Relaxed structures: Fm-3m NbN(100) on P63mc AlN(10-10)

5 cells of NbN(100) on 3 of AlN(10-10), with [011] along [1-210]; the film is strained by −0.4% and −4.2% in the plane and +1.1% along its normal. The learned potential PET-MAD placed the film on the substrate, for up to three pairs of terminations. DFT then relaxed up to 6 Å on each side of the interface, with the rest of the substrate held and the rest of the film rigid, and the same atoms of each slab alone.

The interface (42 Al, 72 N and 30 Nb atoms), relaxed in r2SCAN+rVV10:
144
Lattice="3.1016 0 0 0 14.9154 0 0 0 44.8" pbc="T T F"
N 3.1 3.088 7.075
N 3.1 8.06 7.075
N 3.1 13.032 7.075
Al 3.099 4.838 7.271
Al 3.099 9.81 7.271
Al 3.099 14.782 7.271
Al 1.55 2.504 7.841
Al 1.55 7.476 7.841
Al 1.55 12.448 7.841
N 1.548 0.605 7.904
N 1.548 5.576 7.904
N 1.548 10.548 7.904
N 1.55 3.065 9.714
N 1.55 8.037 9.714
N 1.55 13.008 9.714
Al 1.55 4.949 9.75
Al 1.55 9.921 9.75
Al 1.55 14.893 9.75
N 3.1 0.586 10.601
Al 3.1 2.49 10.597
N 3.1 5.558 10.601
Al 3.1 7.461 10.597
N 3.1 10.53 10.601
Al 3.1 12.433 10.597
N 0 3.066 12.395
Al 0 4.963 12.395
N 0 8.038 12.395
Al 0 9.935 12.395
N 0 13.01 12.395
Al 0 14.907 12.395
N 1.551 0.58 13.29
Al 1.551 2.478 13.29
N 1.551 5.552 13.29
Al 1.551 7.449 13.29
N 1.551 10.524 13.29
Al 1.551 12.421 13.29
N 1.551 3.066 15.081
Al 1.551 4.963 15.081
N 1.551 8.038 15.081
Al 1.551 9.935 15.081
N 1.551 13.01 15.081
Al 1.551 14.907 15.081
N 0 0.58 15.976
Al 0 2.478 15.976
N 0 5.552 15.976
Al 0 7.449 15.976
N 0 10.524 15.976
Al 0 12.421 15.976
N 0 3.066 17.767
Al 0 4.963 17.767
N 0 8.038 17.767
Al 0 9.935 17.767
N 0 13.01 17.767
Al 0 14.907 17.767
N 1.551 0.58 18.662
Al 1.551 2.478 18.662
N 1.551 5.552 18.662
Al 1.551 7.449 18.662
N 1.551 10.524 18.662
Al 1.551 12.421 18.662
N 1.551 8.041 20.415
Al 1.551 9.94 20.443
N 1.551 13.029 20.448
Al 1.551 0.011 20.488
N 1.551 3.056 20.471
Al 1.551 4.957 20.483
Al 0 7.423 21.255
N 0 10.542 21.322
Al 0 12.429 21.327
N 0 0.582 21.427
Al 0 2.49 21.375
N 0 5.542 21.39
N 0 8.08 22.971
Al 0.001 9.927 23.104
N 0 12.923 23.142
N 0 3.16 23.19
Al 0 5.103 23.295
Al 0 14.832 23.253
Al 1.551 7.609 23.806
Al 1.551 2.435 23.95
Al 1.551 12.241 24.018
N 1.551 0.593 24.09
N 1.551 5.797 24.119
N 1.551 10.313 24.053
N 0.001 8.007 25.862
N 0.001 2.1 26.189
Nb 1.552 9.54 26.232
Nb 1.552 0.568 26.317
Nb 1.552 6.488 26.338
N 0.001 14.027 26.319
N 0.001 5.005 26.543
N 0.001 11.051 26.529
Nb 1.551 3.503 26.705
Nb 1.551 12.64 26.677
Nb 0.001 8.023 28.261
Nb 0.001 2.038 28.524
N 1.552 9.515 28.505
N 1.552 6.537 28.602
Nb 0.002 11.021 28.614
Nb 0.001 13.962 28.607
Nb 0.001 5.027 28.678
N 1.552 0.551 28.762
N 1.552 3.514 28.846
N 1.552 12.466 28.901
N 0.001 8.031 30.48
N 0.001 2.039 30.824
N 0.001 10.917 30.931
N 0.001 13.983 30.916
N 0.001 5.085 30.971
Nb 1.552 0.578 31.122
Nb 1.552 3.527 31.105
Nb 1.552 6.64 31.097
Nb 1.552 9.396 31.119
Nb 1.552 12.446 31.113
N 1.552 0.554 33.236
Nb 0.002 2.045 33.236
N 1.552 3.537 33.236
Nb 0.002 5.028 33.236
N 1.552 6.52 33.236
Nb 0.002 8.011 33.236
N 1.552 9.503 33.236
Nb 0.002 10.994 33.236
N 1.552 12.486 33.236
Nb 0.002 13.977 33.236
N 0.003 2.044 35.413
N 0.003 5.027 35.413
N 0.003 8.01 35.413
N 0.003 10.993 35.413
N 0.003 13.976 35.413
Nb 1.553 0.552 35.627
Nb 1.553 3.535 35.627
Nb 1.553 6.518 35.627
Nb 1.553 9.502 35.627
Nb 1.553 12.485 35.627
Nb 0.007 2.04 37.562
Nb 0.007 5.023 37.562
Nb 0.007 8.006 37.562
Nb 0.007 10.989 37.562
Nb 0.007 13.972 37.562
N 1.559 0.55 37.857
N 1.559 3.533 37.857
N 1.559 6.516 37.857
N 1.559 9.499 37.857
N 1.559 12.482 37.857

The strained slab of Fm-3m NbN(100) alone (30 N and 30 Nb atoms), relaxed in r2SCAN+rVV10:
60
Lattice="3.1016 0 0 0 14.9154 0 0 0 25.6" pbc="T T F"
N 0.06 2.103 6.947
N 0.06 5.086 6.946
N 0.059 8.069 6.947
N 0.059 11.052 6.947
N 0.06 14.036 6.947
Nb 1.61 0.612 7.314
Nb 1.61 3.595 7.314
Nb 1.609 6.578 7.313
Nb 1.609 9.561 7.314
Nb 1.609 12.544 7.314
Nb 0.065 2.103 9.261
Nb 0.066 5.086 9.26
Nb 0.066 8.069 9.261
Nb 0.067 11.053 9.261
Nb 0.066 14.035 9.261
N 1.617 0.611 9.464
N 1.617 3.595 9.463
N 1.617 6.578 9.463
N 1.618 9.561 9.464
N 1.618 12.544 9.464
N 0.066 2.103 11.541
N 0.066 5.086 11.54
N 0.066 8.069 11.54
N 0.066 11.052 11.541
N 0.065 14.035 11.54
Nb 1.613 0.611 11.818
Nb 1.613 3.594 11.818
Nb 1.613 6.577 11.818
Nb 1.613 9.56 11.818
Nb 1.613 12.543 11.818
N 1.682 0.61 13.923
Nb 0.131 2.102 13.923
N 1.682 3.593 13.923
Nb 0.131 5.085 13.923
N 1.682 6.576 13.923
Nb 0.131 8.068 13.923
N 1.682 9.559 13.923
Nb 0.131 11.051 13.923
N 1.682 12.543 13.923
Nb 0.131 14.034 13.923
N 0.133 2.1 16.1
N 0.133 5.083 16.1
N 0.133 8.067 16.1
N 0.133 11.05 16.1
N 0.133 14.033 16.1
Nb 1.682 0.609 16.314
Nb 1.682 3.592 16.314
Nb 1.682 6.575 16.314
Nb 1.682 9.558 16.314
Nb 1.682 12.541 16.314
Nb 0.136 2.097 18.249
Nb 0.136 5.08 18.249
Nb 0.136 8.063 18.249
Nb 0.136 11.046 18.249
Nb 0.136 14.029 18.249
N 1.689 0.607 18.544
N 1.689 3.59 18.544
N 1.689 6.573 18.544
N 1.689 9.556 18.544
N 1.689 12.539 18.544
